Relaxed structures from a DFT study of a free-standing 1.15 nm diameter [100] nanowire of RhSi (P213); 38 atoms per repeat

They can include metastable forms, forms that only their symmetry keeps from distorting, and reference structures, such as a clean host or a free molecule. Many lattices were held, and may come from another functional.

A wire (19 Rh and 19 Si atoms), relaxed in PBEsol:
38
Lattice="4.6857 0 0 0 22.4 0 0 -11.2 19.399" pbc="T F F"
Rh 0.838 5.691 4.745
Si 1.723 7.901 4.826
Si 1.628 3.386 4.867
Si 3.186 5.759 5.335
Rh 4.041 7.982 5.504
Rh 3.958 3.429 5.583
Rh 1.612 4.364 7.015
Si 0.782 6.671 6.977
Rh 1.725 8.898 6.986
Si 0.576 1.953 7.063
Si 4.039 9.089 7.613
Rh 2.905 2.052 7.847
Si 3.921 4.28 7.81
Rh 3.138 6.616 7.842
Rh 0.587 1.146 9.335
Si 1.537 3.39 9.28
Rh 0.735 5.777 9.277
Si 1.6 8.081 9.273
Rh 0.575 10.186 9.295
Si 2.925 10.271 9.93
Si 2.907 1.168 10.065
Rh 3.941 3.456 10.148
Si 3.076 5.73 10.077
Rh 3.942 7.99 10.213
Rh 1.618 4.285 11.528
Si 0.752 1.908 11.63
Si 0.763 6.601 11.631
Rh 1.596 8.927 11.654
Rh 3.055 1.997 12.341
Si 3.975 4.249 12.424
Rh 3.071 6.541 12.389
Si 3.934 8.885 12.484
Si 1.694 3.348 13.932
Rh 0.874 5.704 13.884
Si 1.557 8.041 13.935
Rh 4.018 3.468 14.589
Si 3.203 5.645 14.639
Rh 3.91 7.934 14.615

A wire (19 Rh and 19 Si atoms), relaxed in r2SCAN:
38
Lattice="4.6857 0 0 0 22.4 0 0 -11.2 19.399" pbc="T F F"
Rh 0.843 5.69 4.713
Si 1.727 7.896 4.8
Si 1.618 3.385 4.856
Si 3.19 5.763 5.325
Rh 4.043 7.991 5.472
Rh 3.945 3.427 5.564
Rh 1.599 4.363 7.007
Si 0.786 6.679 6.962
Rh 1.724 8.906 6.955
Si 0.561 1.956 7.072
Si 4.039 9.112 7.577
Si 3.915 4.277 7.807
Rh 3.145 6.62 7.831
Rh 2.894 2.045 7.85
Rh 0.576 1.123 9.344
Si 1.529 3.387 9.281
Rh 0.749 5.794 9.282
Si 1.606 8.106 9.267
Rh 0.563 10.211 9.265
Si 2.917 10.274 9.918
Si 2.894 1.16 10.065
Si 3.087 5.739 10.077
Rh 3.938 3.457 10.15
Rh 3.947 8.008 10.22
Rh 1.623 4.282 11.541
Si 0.761 1.907 11.624
Si 0.784 6.611 11.64
Rh 1.601 8.942 11.677
Rh 3.062 1.97 12.347
Si 3.984 4.227 12.449
Rh 3.096 6.525 12.402
Si 3.946 8.859 12.518
Si 1.695 3.337 13.939
Rh 0.878 5.706 13.905
Si 1.54 8.051 13.943
Rh 4.017 3.455 14.622
Si 3.209 5.63 14.655
Rh 3.887 7.928 14.657
